Relaxed surfaces of Ca3Al2Si3O12 (Ia-3d)

Miller indices refer to the conventional cell with roughly a = 11.8 Å. A slab's termination, or an adsorbate's site, needn't be the most stable one. Unless it was free, the lattice is the bulk crystal's, which may come from another functional.

A (510) slab (40 Al, 60 Ca, 240 O and 60 Si atoms), relaxed in r2SCAN with the first 161 atoms held:
400
Lattice="11.8457 0 0 -5.9228 30.2006 0 0 0 28.1034" pbc="T T F"
O -2.427 26.238 11.697
Al 0 9.293 11.791
Al 5.923 9.293 11.791
Al -2.961 24.393 11.791
Al 2.961 24.393 11.791
O -3.496 22.548 11.884
O 5.469 7.432 11.963
Ca 2.961 3.194 12.081
Si 8.884 3.194 12.081
O 1.791 8.68 12.13
O 0.453 13.449 12.077
Ca 0 25.845 12.081
Si 5.923 25.845 12.081
O -1.171 23.843 12.225
O -3.496 28.534 12.156
O 0.534 2.689 12.296
O 3.415 5.635 12.253
O 4.132 9.727 12.34
O -2.508 17.71 12.28
O 5.389 20.815 12.269
O -1.171 29.861 12.339
Ca -1.481 12.196 12.371
Si 1.481 12.196 12.371
Ca 4.442 12.196 12.371
Si 7.404 12.196 12.371
O 4.132 14.665 12.403
O 0.534 21.704 12.447
O 4.752 24.733 12.403
O 10.675 0.549 12.517
O 5.389 3.578 12.474
O 9.338 6.683 12.462
O 3.415 18.758 12.49
O 1.791 15.713 12.612
O 2.427 26.06 12.586
O 0.453 10.944 12.666
Si -2.961 21.199 12.662
Ca 2.961 21.199 12.662
Si 0 28.749 12.662
Ca 5.923 28.749 12.662
O 5.469 16.961 12.779
O 8.35 1.845 12.859
Al 2.961 0 12.952
Al 8.884 0 12.952
Al 0 15.1 12.952
Al 5.923 15.1 12.952
O 3.496 28.356 13.046
O 6.376 13.24 13.125
Si 0 1.452 13.242
Ca 5.923 1.452 13.242
Si 2.961 9.002 13.242
Ca 8.884 9.002 13.242
O -0.453 19.257 13.239
O 9.419 4.141 13.318
O -1.791 14.487 13.292
O 8.431 11.443 13.414
O 2.508 23.518 13.442
O 6.457 26.623 13.43
O 1.171 29.651 13.387
O 7.094 5.468 13.501
O -0.534 8.497 13.458
O 7.714 15.535 13.501
Si -1.481 18.004 13.533
Ca 1.481 18.004 13.533
Si 4.442 18.004 13.533
Ca 7.404 18.004 13.533
O 1.171 0.34 13.565
O 6.457 9.386 13.635
O 2.508 12.491 13.624
O 7.714 20.473 13.564
O -0.534 27.512 13.608
O 3.496 1.667 13.748
O 1.171 6.357 13.679
O -3.415 24.566 13.651
Ca 0 4.356 13.823
Si 5.923 4.356 13.823
O -0.453 16.751 13.827
O -1.791 21.521 13.774
Ca -2.961 27.006 13.823
Si 2.961 27.006 13.823
O 6.376 22.769 13.941
O 3.496 7.653 14.02
Al 2.961 5.808 14.114
Al 8.884 5.808 14.114
Al 0 20.908 14.114
Al 5.923 20.908 14.114
O 2.427 3.963 14.207
O 5.469 19.047 14.286
Si 0 7.26 14.404
Ca 5.923 7.26 14.404
Ca 2.961 14.81 14.404
Si 8.884 14.81 14.404
O 0.453 25.065 14.4
O 4.752 5.258 14.549
O 2.427 9.949 14.479
O 1.791 20.295 14.453
O 11.311 2.23 14.592
O 0.534 14.304 14.619
O 3.415 17.251 14.576
O -2.508 29.326 14.603
O -1.171 6.148 14.726
O 4.752 11.276 14.662
O 4.132 21.343 14.663
Si -4.442 23.812 14.694
Ca -1.481 23.812 14.694
Si 1.481 23.812 14.694
Ca 4.442 23.812 14.694
O 4.132 26.281 14.726
O 9.338 0.173 14.813
O 6.457 3.119 14.77
O -1.171 12.165 14.84
O 5.389 15.194 14.797
O -2.508 18.299 14.786
O 8.35 7.475 14.909
O 1.791 27.329 14.935
Si 2.961 2.614 14.985
Ca 8.884 2.614 14.985
Ca 0 10.164 14.985
Si 5.923 10.164 14.985
O 0.453 22.559 14.989
O 5.469 28.577 15.102
O 8.35 13.461 15.182
Al 2.961 11.616 15.275
Al 8.884 11.616 15.275
Al 0 26.716 15.275
Al 5.923 26.716 15.275
O 9.419 9.771 15.369
O 6.376 24.855 15.448
O 5.469 0.672 15.562
Si 0 13.068 15.566
Ca 5.923 13.068 15.566
O -2.427 15.756 15.641
Ca -2.961 20.618 15.566
Si 2.961 20.618 15.566
O -1.791 26.103 15.615
O 7.094 11.066 15.71
O -3.415 23.059 15.738
O 8.431 4.933 15.765
O 0.534 8.038 15.753
O 7.094 17.084 15.824
O -0.534 20.112 15.781
O -4.132 27.151 15.825
O 1.791 1.888 15.887
O 5.389 8.927 15.931
O 1.171 11.955 15.888
O 2.508 24.106 15.947
Ca -4.442 29.62 15.856
Si -1.481 29.62 15.856
Ca 1.481 29.62 15.856
Si 4.442 29.62 15.856
O 2.508 5.981 15.974
O 1.171 17.973 16.002
O 6.457 21.002 15.959
O 4.132 2.936 16.097
Ca 2.961 8.421 16.146
Si 8.884 8.421 16.146
O 3.496 13.283 16.071
Ca 0 15.971 16.146
Si 5.923 15.971 16.146
O -0.453 28.367 16.15
O 0.453 4.184 16.264
O 3.496 19.268 16.343
O 3.534 24.929 7.54
O 10.459 6.641 7.578
O 6.452 9.512 7.596
O 8.231 5.449 7.734
O -0.446 10.74 7.746
Ca 6.013 5.404 7.861
O 4.819 7.38 7.909
O -0.664 24.155 7.956
O -2.597 26.078 7.968
Ca -3.052 28.256 8.026
O 3.316 5.145 8.193
O 2.178 8.364 8.17
Ca -0.061 8.597 8.206
Al 3.177 7.007 8.419
Al 8.839 6.986 8.433
Si -2.968 15.991 8.497
O 2.219 22.436 8.525
Ca 1.483 24.755 8.463
Si 5.94 8.394 8.582
Ca 2.987 15.871 8.571
Si -0.696 5.676 8.686
O 3.658 11.359 8.741
O 5.46 26.407 8.676
O 2.429 0.141 8.796
O 5.217 15.387 8.824
Si -1.573 25.118 8.807
Si 4.43 25.092 8.847
Ca 8.715 3.501 8.86
O 6.495 3.573 8.855
O -0.729 4.085 8.877
Ca 5.937 11.241 8.879
Ca -4.514 25.219 8.928
O 1.364 27.108 8.881
O 8.358 1.283 9.002
O 0.704 6.331 9.036
O 7.106 7.283 9.002
O 1.191 12.541 8.998
O 0.757 16.455 8.997
O 9.403 8.583 9.13
Si -0.013 11.387 9.115
O 7.097 13.338 9.067
O 5.508 23.912 9.179
Si 3.034 4.106 9.345
O -2.455 14.634 9.305
O 4.313 28.694 9.274
O 0.384 29.664 9.367
O 8.317 10.982 9.613
Al 8.767 12.721 9.641
Al 2.915 12.634 9.653
Si 5.883 14.207 9.746
Ca 0.009 14.288 9.71
Ca -2.823 21.985 9.714
Al 0.003 27.872 9.68
Al 5.785 27.874 9.703
O 0.48 1.81 9.781
O -1.241 12.347 9.804
O 8.372 17.017 9.753
Si 2.742 21.877 9.838
O -0.597 26.053 9.768
O -4.19 27.376 9.814
O 4.057 3.034 9.9
O 9.748 6.042 9.893
O 5.365 9.168 9.946
O -2.631 24.245 9.858
Ca 4.405 0.569 9.975
Si 7.367 0.558 10.022
Ca 10.293 0.586 9.983
Ca 2.917 9.608 9.97
O -1.151 18.265 10.028
O 6.715 21.117 9.982
O -1.817 28.311 9.961
Si 1.48 0.56 10.051
O 0.49 10.139 10.106
O 3.364 25.238 10.133
O 3.423 7.071 10.197
O 4.726 13.139 10.155
O 2.479 14.456 10.222
O 4.769 19.115 10.228
O -0.63 22.117 10.224
O 1.76 4.149 10.275
Si 8.875 9.602 10.282
Ca 5.898 17.082 10.26
Si 0.086 17.183 10.275
O 2.434 20.38 10.391
O -5.443 29.518 10.431
O 5.399 5.316 10.469
Al -0.089 3.389 10.559
Al 6.043 3.491 10.568
O 3.455 16.772 10.65
Ca 2.888 27.583 10.606
O 6.307 1.625 10.787
Al -2.875 18.5 10.759
Al 3.075 18.621 10.776
Si 6.01 20.02 10.907
Ca -0.074 20.084 10.903
Si -2.974 27.596 10.913
O 10.028 2.847 10.974
O 1.257 18.153 10.978
O 3.501 22.654 11.02
Ca 7.41 6.364 11.141
O -0.437 7.676 11.079
O 6.462 15.043 11.092
O 2.445 30.026 11.125
O 7.746 3.97 11.2
Si 4.459 6.383 11.247
Ca 1.471 6.481 11.209
O 2.522 11.856 11.202
O 7.146 18.825 11.198
Ca 5.919 22.946 11.202
O 1.193 23.965 11.157
O 5.334 27.075 11.233
O 2.546 0.886 11.305
Si 10.479 6.398 11.339
O 7.717 8.862 11.254
O -0.484 15.963 11.259
O 8.434 13.028 11.404
O -2.465 20.241 11.375
O -4.737 24.974 11.367
O 0.547 27.942 11.383
O -1.811 9.936 11.452
Ca -2.979 15.377 11.469
Si 2.969 15.392 11.487
Si -0.031 22.932 11.47
O -0.396 5.105 11.57
O 6.378 11.159 11.655
Al 5.858 2.386 16.417
Al 0.128 2.431 16.528
Al -3.026 17.347 16.519
Al 3.003 17.362 16.504
O 2.449 15.524 16.573
Si 0.074 18.915 16.65
Ca 5.905 18.854 16.694
Ca 2.874 26.405 16.707
O 10.952 0.595 16.798
O 8.038 1.453 16.804
O 6.315 6.426 16.765
Si -2.945 26.435 16.788
O -0.568 13.82 16.864
O 4.755 16.868 16.865
O 2.445 21.521 16.87
O 3.394 28.838 16.892
Ca 4.384 5.111 17.009
Si 7.411 5.195 17.048
O 6.498 14.787 17.028
O 0.552 25.883 17.002
O 10.141 2.914 17.106
Si 1.486 5.214 17.06
Ca 10.32 5.26 17.066
O 10.044 7.727 17.143
O 4.683 22.917 17.058
O 5.339 26.851 17.137
O -2.496 29.944 17.083
O 7.694 8.688 17.205
O 9.383 11.64 17.248
O 6.422 3.916 17.281
O -1.08 17.899 17.28
O -3.47 19.169 17.287
Si 5.905 21.818 17.287
O -1.201 23.744 17.302
Al 0.027 8.049 17.438
Al 5.977 8.054 17.425
Si 2.952 14.176 17.412
Ca -0.039 21.774 17.358
Al 2.873 23.241 17.434
O -0.277 9.858 17.512
Al -3.048 23.284 17.474
O -3.517 25.082 17.535
Si 9.467 1.532 17.563
Ca 8.847 14.053 17.625
O 0.426 6.301 17.757
O -2.495 21.539 17.823
Ca 6.042 24.725 17.849
O 4.165 7.486 17.875
O 7.054 22.76 17.956
Si 0.043 24.616 18.005
O -2.374 27.421 17.964
O 5.541 1.49 18.139
O 2.495 4.479 18.065
O 8.497 16.476 18.084
O 0.549 19.623 18.072
O 0.601 2.12 18.203
Ca 2.771 2.104 18.166
O 1.797 13.342 18.209
O 5.277 20.625 18.211
O 1.228 23.458 18.157
O 8.341 5.677 18.282
O 1.757 8.541 18.338
Si -1.408 10.868 18.251
O 2.48 17.538 18.348
Ca 1.584 11.105 18.395
O 4.187 14.409 18.425
O -4.702 28.381 18.405
O 3.564 24.761 18.459
Si 5.732 27.65 18.529
O 3.893 9.978 18.592
O 6.927 12.909 18.583
Al -0.043 13.797 18.588
Al 5.928 14.275 18.639
O 0.557 15.573 18.585
Si -3.113 20.176 18.593
Al -2.939 29.079 18.637
O 1.294 29.465 18.59
Si 5.848 0.079 18.729
Ca 2.985 19.778 18.654
Ca -0.172 27.311 18.712
Al 3.131 29.128 18.666
Ca 7.466 10.918 18.796
Si 3.268 8.413 18.876
O -0.341 11.931 18.92
O 9.436 0.739 18.951
O 6.492 18.029 18.99
Al -0.656 18.616 18.977
O 2.741 27.243 19.038
Ca 8.628 7.835 19.074
O 6.205 8.684 19.105
O 9.545 9.936 19.244
O 4.793 28.791 19.184
O -1.555 14.205 19.381
Si 1.482 16.639 19.394
Si 7.539 16.799 19.387
O -0.33 25.292 19.379
O -1.136 29.317 19.374
O 2.381 0.261 19.507
Ca 0.228 0.473 19.467
O -1.898 19.611 19.485
Si 3.682 25.991 19.52
Al 5.977 19.624 19.586
O 7.507 20.46 19.592
O 5.33 26.342 19.567
O 6.405 15.608 19.659
Ca 4.396 16.866 19.843
Si 5.04 9.578 19.891
O 0.235 17.6 20.015
O 4.439 19.172 20.222
O 3.872 8.44 20.398
O 2.431 16.127 20.536
O 5.734 10.751 20.601
Ca -1.485 15.938 20.557
O 8.482 16.984 20.645

A (310) slab (24 Al, 36 Ca, 144 O and 36 Si atoms), relaxed in r2SCAN with the first 101 atoms held:
240
Lattice="11.8457 0 0 -5.9228 18.7296 0 0 0 27.5973" pbc="T T F"
O -4.752 18.468 11.602
O -1.791 9.001 11.653
Ca 2.961 3.278 11.784
Si 8.884 3.278 11.784
Ca 0 17.325 11.784
Si 5.923 17.325 11.784
O 7.094 0.599 11.889
O 5.389 2.749 11.935
O 3.415 12.038 11.909
O 7.714 10.015 11.991
O 2.427 16.887 12.116
O 0.534 3.61 12.222
O 0.453 7.497 12.193
O -2.508 13.051 12.247
Al 2.961 0 12.252
Al 8.884 0 12.252
O 2.508 5.678 12.258
Al 0 9.365 12.252
Al 5.923 9.365 12.252
O -0.453 11.233 12.312
O -0.534 15.12 12.283
O 9.419 1.842 12.388
O 4.132 8.715 12.514
O 8.431 6.692 12.595
O 6.457 15.98 12.57
O 4.752 18.131 12.616
Ca 0 1.405 12.721
Si 5.923 1.405 12.721
Ca -2.961 15.452 12.721
Si 2.961 15.452 12.721
O 4.752 0.261 12.903
O 1.791 9.728 12.852
O 8.35 4.063 13.129
O 5.469 13.454 13.052
O 2.427 1.555 13.249
Si -1.481 12.174 13.189
Ca 1.481 12.174 13.189
Si 4.442 12.174 13.189
Ca 7.404 12.174 13.189
O 5.469 10.895 13.326
O -1.171 5.358 13.475
O 1.791 14.62 13.526
Si 0 4.214 13.657
Ca 5.923 4.214 13.657
Si 2.961 8.897 13.657
Ca 8.884 8.897 13.657
O 4.752 6.218 13.762
O 6.457 8.368 13.808
O -3.415 17.656 13.782
O 4.132 15.634 13.864
O 3.496 3.777 13.989
Al 2.961 5.619 14.125
Al 8.884 5.619 14.125
O -0.534 9.229 14.095
O -2.508 11.297 14.131
O -0.453 13.116 14.066
Al 0 14.984 14.125
Al 5.923 14.984 14.125
O 2.508 18.67 14.12
O 6.457 2.009 14.156
O 0.453 16.852 14.185
O 2.427 7.461 14.261
O -0.534 2.869 14.443
O -4.132 14.333 14.387
O 1.171 5.02 14.489
O 3.415 12.311 14.468
Si 2.961 2.341 14.594
Ca 8.884 2.341 14.594
Ca 0 7.024 14.594
Si 5.923 7.024 14.594
O -1.791 15.347 14.724
O 7.094 5.88 14.776
O 0.453 0.343 14.925
O 3.496 9.682 15.002
O 9.419 7.174 15.122
Si -4.442 17.793 15.062
Ca -1.481 17.793 15.062
Si 1.481 17.793 15.062
Ca 4.442 17.793 15.062
O 6.376 16.514 15.198
O 1.171 10.977 15.348
O 4.132 1.509 15.399
Si 0 9.833 15.53
Ca 5.923 9.833 15.53
Si -2.961 14.515 15.53
Ca 2.961 14.515 15.53
O 7.094 11.837 15.635
O 1.791 2.523 15.737
O 9.338 4.546 15.655
O 5.389 13.987 15.681
O 6.376 0.005 15.939
O 8.35 9.396 15.862
Al 0 1.873 15.998
Al 5.923 1.873 15.998
O 3.415 5.559 15.993
O 5.389 7.628 16.029
Al -2.961 11.238 15.998
Al 2.961 11.238 15.998
O 0.534 14.848 15.968
O 2.508 16.916 16.003
O 5.469 3.741 16.058
O 9.589 5.969 7.741
O 7.291 7.231 7.788
Ca -0.119 5.959 8.039
Ca 0.997 2.166 8.079
O 2.637 5.748 8.142
O 1.016 8.009 8.111
Ca -2.953 10.741 8.054
O 2.982 1.28 8.156
O -0.789 10.092 8.153
O 6.711 11.238 8.411
O 9.283 1.736 8.478
O 11.524 0.234 8.573
O -0.432 3.837 8.59
Ca 9.091 4.024 8.644
Al 8.936 7.327 8.644
Al 2.663 7.585 8.615
O 3.704 8.909 8.582
O 6.66 4.484 8.726
Si 6.602 6.096 8.737
Ca 5.86 8.952 8.807
Si -0.108 8.872 8.96
O -3.847 17.217 8.977
Si 2.968 4.623 9.2
O 5.214 6.693 9.181
Si 3.993 0.891 9.34
O -1.219 7.692 9.276
O -1.437 17.931 9.305
O 5.352 1.849 9.378
O 2.344 11.784 9.428
Si 10.334 1.026 9.451
Ca 7.375 1.09 9.529
O 8.425 9.025 9.457
Al -5.151 18.062 9.573
O 1.879 3.586 9.679
O 4.831 12.923 9.741
Ca 0.194 11.677 9.758
Si 6.066 11.815 9.778
Ca 2.863 16.433 9.947
Si -2.586 16.76 9.876
O 8.027 6.341 9.975
O -0.992 13.592 10.019
O 4.25 4.385 10.072
O -2.94 15.135 10.141
O 0.699 15.822 10.073
O -2.47 11.307 10.178
O 5.539 16.86 10.276
O 3.404 18.716 10.32
O -0.479 1.9 10.381
Al 5.97 3.647 10.355
Al -0.106 3.792 10.401
O 2.461 7.292 10.362
O 0.537 9.471 10.356
O 0.431 5.606 10.461
Ca 3.026 9.96 10.521
O 7.274 12.802 10.506
Al 3.05 12.965 10.467
Al -2.705 13.202 10.491
O 7.721 3.031 10.639
O 5.527 10.477 10.61
O 3.209 1.064 10.763
Si -2.955 9.848 10.839
O 9.987 4.157 10.946
Si 0.104 14.514 10.856
Ca 5.863 14.523 10.873
O 1.296 13.437 11.087
O 6.376 7.872 11.275
O 3.532 14.752 11.291
Ca -1.494 6.545 11.353
Si 1.439 6.525 11.368
Ca 4.434 6.671 11.4
O -2.425 17.193 11.438
O 6.317 5.239 11.499
Si 7.284 6.548 11.461
O -2.426 13.064 16.106
O 0.604 8.461 16.245
O 9.992 1.083 16.271
O -1.134 10.643 16.339
O -3.467 17.982 16.313
Ca 3.054 7.858 16.405
Ca -0.083 12.663 16.399
Si 8.838 7.955 16.499
Si 5.958 12.664 16.456
O 7.751 2.261 16.625
O 4.737 11.542 16.625
O -3.399 15.29 16.912
O -0.417 3.352 16.973
Ca 1.559 4.537 16.987
Si 10.362 4.596 17.015
Si 4.467 4.671 16.99
O -0.37 5.931 17.021
O 2.353 12.801 17.052
O -1.201 16.591 17.137
Si 8.689 1.134 17.198
Ca 7.47 4.741 17.176
O 7.696 7.08 17.237
Si -0.038 15.498 17.391
O -1.812 8.197 17.527
O 2.615 9.997 17.544
O 0.421 0.747 17.594
Al -0.21 7.628 17.635
Ca 3.235 1.492 17.693
O 5.414 1.55 17.698
Al -2.987 16.926 17.697
O 5.467 5.707 17.78
Al 6.038 7.507 17.759
O -3.298 11.051 17.842
O 6.605 13.197 17.808
O 3.239 15.132 17.847
Al 2.712 16.854 17.786
O 4.593 17.334 17.754
O 3.442 3.82 17.887
O 6.361 9.344 17.874
Si 6.035 17.991 17.975
O 9.389 4.543 18.247
O -0.558 14.148 18.162
O 1.045 16.406 18.227
O 2.422 18.71 18.205
Ca 5.505 14.954 18.259
O 2.234 6.964 18.44
Si 2.785 13.625 18.471
O -4.821 16.883 18.494
Ca -3.107 13.164 18.565
Ca -0.246 18.367 18.558
O 0.349 8.802 18.832
Si 1.525 9.924 18.773
O -2.426 18.18 18.777
Si 7.494 10.141 18.855
Ca 4.739 11.001 18.982
O 0.786 11.311 18.999
O 4.71 7.878 19.062
O 4.154 13.14 19.106
Ca -1.57 10.147 19.188
Si 3.173 7.897 19.277
Al 0.068 12.951 19.431
O 1.611 13.749 19.564
O 8.432 9.153 19.654
O 6.688 11.2 19.734
O 2.603 9.26 19.946
O -1.463 12.382 19.907

A (411) slab (32 Al, 48 Ca, 192 O and 48 Si atoms), relaxed in r2SCAN with the first 127 atoms held:
320
Lattice="16.7523 0 0 -8.3762 17.7685 0 0 0 27.1004" pbc="T T F"
Ca 3.141 4.936 11.375
Si 11.517 4.936 11.375
O 5.077 6.498 11.446
O 11.619 6.579 11.389
Si 1.047 13.82 11.375
Ca 9.423 13.82 11.375
O 8.433 8.946 11.551
O -6.789 16.068 11.603
Si 2.094 1.481 11.724
Si 10.47 1.481 11.724
O -2.544 7.211 11.698
Ca 2.094 10.365 11.724
Ca 10.47 10.365 11.724
O -2.544 13.519 11.749
O 9.963 4.662 11.845
O 8.433 11.784 11.897
O 5.077 14.232 12.001
O 4.886 3.612 12.148
Si 1.047 6.91 12.073
Ca 9.423 6.91 12.073
O 0.698 12.389 12.11
O -5.134 14.151 12.058
Si -5.235 15.794 12.073
Ca 3.141 15.794 12.073
O 5.775 8.967 12.233
O 10.02 0.002 12.29
O 7.488 15.08 12.301
O 7.431 0.687 12.447
O 12.621 4.217 12.362
Al 4.188 7.897 12.422
Al 12.564 7.897 12.422
O 0.946 15.107 12.396
Al 0 16.781 12.422
Al 8.376 16.781 12.422
O 0.888 0.714 12.542
O -4.245 11.577 12.481
O 2.601 6.827 12.61
O -1.644 15.793 12.553
O 7.678 3.406 12.733
O 3.49 12.182 12.695
Ca 5.235 0 12.771
Si 13.611 0 12.771
O 3.3 1.563 12.842
O 13.51 1.643 12.785
Ca -1.047 8.884 12.771
Si 7.329 8.884 12.771
O -0.057 4.01 12.947
O -1.587 11.132 12.999
O 10.92 2.275 13.094
Ca -2.094 5.429 13.12
Ca 6.282 5.429 13.12
O 10.92 8.584 13.145
Si -2.094 14.314 13.12
Si 6.282 14.314 13.12
O 6.789 17.495 13.241
O -0.057 6.848 13.293
O 3.3 9.296 13.397
Si 7.329 1.974 13.469
Ca 15.705 1.974 13.469
O 7.678 7.453 13.506
O -3.242 9.215 13.454
Si -3.141 10.859 13.469
Ca 5.235 10.859 13.469
O -4.886 16.445 13.545
O 2.601 4.031 13.629
O 0.888 10.145 13.697
O 6.732 12.834 13.686
Al 4.188 2.961 13.818
Al 12.564 2.961 13.818
O 7.431 10.171 13.793
Al 0 11.846 13.818
Al 8.376 11.846 13.818
O 9.322 13.52 13.843
O 4.131 17.05 13.758
O 12.621 6.642 13.877
O 10.02 10.857 13.949
O -0.888 13.547 13.938
O 5.775 1.892 14.006
O 4.886 7.246 14.091
O 9.075 16.238 14.129
Si 1.047 3.949 14.167
Ca 9.423 3.949 14.167
Ca -5.235 12.833 14.167
Si 3.141 12.833 14.167
O -3.3 14.395 14.238
O 3.242 14.476 14.181
O 0.057 16.843 14.343
O 9.963 6.197 14.395
Ca 2.094 0.494 14.516
Ca 10.47 0.494 14.516
O 14.208 3.648 14.541
Si 2.094 9.378 14.516
Si 10.47 9.378 14.516
O 5.832 15.108 14.49
O 1.587 12.559 14.637
O 8.433 1.913 14.689
O 5.077 4.36 14.793
O 0.698 2.517 14.902
O 11.619 4.279 14.85
Ca 3.141 5.923 14.865
Si 11.517 5.923 14.865
O -3.49 11.509 14.941
Ca 1.047 14.807 14.865
Si 9.423 14.807 14.865
O -2.601 16.864 15.025
O 7.488 5.209 15.093
O 1.644 7.899 15.082
O 0.946 5.236 15.189
Al 0 6.91 15.214
Al 8.376 6.91 15.214
O -0.946 8.584 15.239
O 4.245 12.114 15.154
Al -4.188 15.794 15.214
Al 4.188 15.794 15.214
O 12.507 1.706 15.273
O -1.644 5.921 15.345
O 9.265 8.611 15.334
O -5.775 14.725 15.402
O 3.49 2.311 15.487
O -0.698 11.303 15.525
Ca -3.141 7.897 15.563
Si 5.235 7.897 15.563
O 5.134 9.541 15.577
O 11.676 9.46 15.634
Si -1.047 16.781 15.563
Ca 7.329 16.781 15.563
O 8.319 11.907 15.739
O 2.805 4.53 7.646
O 10.904 5.975 7.906
O 1.957 12.368 8.092
Ca 3.893 15.099 8.074
O 1.37 15.375 8.247
O 3.2 9.706 8.34
Ca 1.021 5.829 8.412
O -3.565 9.509 8.414
O 9.342 0.394 8.467
Al 4.166 5.159 8.495
O 5.262 16.533 8.632
O -4.98 16.595 8.556
O 0.107 1.067 8.744
Ca 1.857 2.678 8.74
Al 12.299 5.441 8.757
Si 9.512 5.879 8.77
O 3.482 6.814 8.793
O 1.312 8.081 8.783
Ca 10.299 2.299 8.918
O 5.828 5.667 8.887
Si 10.363 11.461 8.877
Al 1.401 13.782 8.94
Ca 11.543 8.343 8.96
Si 2.337 11.027 8.953
Si -5.094 15.066 9.015
O 9.061 4.426 9.083
O 13.487 6.5 9.137
O -6.597 14.676 9.147
O 0.243 4.009 9.157
Si 2.868 8.243 9.168
Si 1.306 16.765 9.213
O -2.481 17.213 9.185
O 9.22 7.323 9.29
Ca -7.219 16.953 9.344
O 9.867 9.874 9.397
O 4.737 13.731 9.423
O 14.157 1.171 9.476
O -0.874 7.173 9.497
O -3.918 14.114 9.46
O 0.932 10.484 9.637
O 7.375 10.591 9.64
O 4.213 3.754 9.683
O 6.71 7.985 9.733
O 2.861 16.751 9.718
Al 4.504 17.658 9.741
Al -0.009 8.742 9.772
Al 8.209 9.031 9.796
Al -4.061 17.695 9.796
Ca 7.354 0.878 9.901
Si 15.755 1.019 9.912
O 11.837 4.243 9.86
Si -3.134 9.938 9.885
Ca 5.224 9.904 9.941
O 7.68 13.285 9.962
O 0.004 13.757 10.047
O 3.367 11.443 10.142
O -3.178 11.549 10.087
Ca 6.339 15.154 10.143
O 6.822 3.161 10.225
Si 6.257 6.469 10.222
Ca -1.959 15.338 10.154
O 2.612 0.699 10.328
Si -2.046 6.462 10.31
O -1.541 9.614 10.288
O 10.953 12.098 10.285
O 0.151 16.626 10.401
O 11.653 1.44 10.541
O 2.416 13.913 10.53
O 5.079 1.376 10.635
Si 5.266 2.987 10.68
O 3.429 8.62 10.675
Si 7.322 11.906 10.66
O 7.695 17.319 10.662
Ca 13.674 2.871 10.802
O -1.761 4.924 10.791
Ca -1.094 11.83 10.77
O 9.28 2.275 10.872
Al 0.056 3.942 10.924
O -4.24 9.132 10.88
Al 4.32 12.88 10.925
O -0.917 2.279 11.003
O 0.972 5.669 11.032
O 7.529 5.686 11.021
Al -4.127 12.81 11.018
Al 8.255 3.888 11.053
O -4.132 16.419 11.082
O 1.697 2.957 11.152
O 5.774 11.737 11.207
O 0.709 8.369 11.388
O 4.935 17.08 11.351
O 15.259 1.225 15.76
O 2.52 10.227 15.822
Si 6.268 4.444 15.933
Si 14.655 4.44 15.939
Ca -2.13 13.302 15.907
Ca 6.11 13.36 15.912
O 2.515 16.484 15.905
O 6.783 7.593 15.963
Ca 7.388 9.811 16.11
O 8.314 14.76 16.074
Si 13.666 1.004 16.236
O -0.725 15.294 16.209
O 5.175 17.13 16.216
O -5.066 17.159 16.23
O 11.836 6.612 16.278
Si -1.006 9.863 16.269
O 0.9 0.174 16.518
O 6.728 2.985 16.452
O 10.968 11.899 16.519
O 7.451 0.262 16.562
Ca 5.251 0.993 16.569
Al 0.066 2.041 16.618
Al 4.012 10.833 16.649
Al 8.347 1.963 16.709
O -0.911 3.622 16.729
O 9.357 3.602 16.66
Al -4.219 10.73 16.675
O 4.243 14.581 16.698
O 9.994 0.994 16.765
O 4.293 7.435 16.792
O -2.549 9.817 16.817
O 3.229 4.669 16.855
Ca 1.096 11.768 16.944
O -3.504 15.074 16.864
Si 3.18 3.016 16.958
O 9.057 6.363 16.956
Si 9.411 11.888 16.982
Ca 11.531 2.84 17.104
O 13.464 4.505 17.092
O -0.031 6.86 17.15
Si -6.379 16.955 17.083
O 5.745 5.222 17.311
O 1.548 14.064 17.306
Si 2.077 17.266 17.331
O 1.625 2.694 17.374
O 5.805 11.607 17.382
O 0.039 9.869 17.479
O 3.227 12.184 17.564
O -3.308 12.26 17.608
O 13.487 1.685 17.679
Ca 1.017 4.917 17.732
Si 9.419 4.906 17.69
O -2.659 6.955 17.745
Si 3.164 13.807 17.735
Al 12.476 5.956 17.806
O 8.863 10.563 17.791
Al 0.001 14.882 17.831
Al 4.058 5.933 17.913
Ca 10.457 8.401 17.882
Al 8.41 14.759 17.87
O 4.304 2.544 18.001
O -0.813 12.998 17.974
O 9.309 13.194 17.978
Ca -5.136 13.753 17.963
O -6.718 15.763 18.045
O 7.499 16.399 18.065
O 0.846 16.476 18.072
O 11.011 4.861 18.156
O 6.383 9.076 18.243
O 3.778 9.594 18.162
O 12.016 9.971 18.228
Si 4.875 8.458 18.281
O -0.522 1.386 18.361
Si -1.159 6.705 18.383
Ca 1.34 8.311 18.395
O 6.847 13.821 18.402
Si -3.021 15.673 18.389
O -3.065 17.289 18.376
O 3.233 17.432 18.396
O 7.926 1.885 18.489
O 2.507 6.378 18.606
Ca 7.38 6.813 18.562
Si -2.031 12.142 18.584
Si 6.526 12.276 18.62
Ca 14.744 3.241 18.733
Ca 6.463 3.408 18.734
Si 15.584 0.021 18.839
O -1.427 15.379 18.775
Ca 4.821 16.046 18.786
O 8.304 4.796 18.853
O -0.985 5.212 18.985
O 12.063 7.206 18.999
Ca -0.871 17.628 18.989
O 5.01 7.08 19.105
Al 7.834 9.824 19.084
Ca -2.896 9.056 19.181
O 3.576 14.295 19.186
O -0.838 7.893 19.408
O 8.694 8.417 19.423
O -3.938 14.843 19.396
O 7.106 11.345 19.743
O -2.02 11.152 19.757
O 6.209 17.633 19.998
